Relaxed crystal structures

Sb3Te2 (R-3m), relaxed in r2SCAN+rVV10:
{"group": "R-3m", "cell": {"a": 4.228, "c": 29.552}, "sites": [["Sb", "3a", 0, 0, 0], ["Sb", "6c", 0, 0, 0.3964], ["Te", "6c", 0, 0, 0.2083]]}

Sc5Sb3Te2 (Immm), relaxed in r2SCAN+rVV10:
{"group": "Immm", "cell": {"a": 4.144, "b": 5.851, "c": 20.783}, "sites": [["Sc", "2a", 0, 0, 0], ["Sc", "4i", 0, 0, 0.1947], ["Sc", "4i", 0, 0, 0.4035], ["Sb", "4j", 0.5, 0, 0.0993], ["Te", "4j", 0.5, 0, 0.2989], ["Sb", "2d", 0.5, 0, 0.5]]}
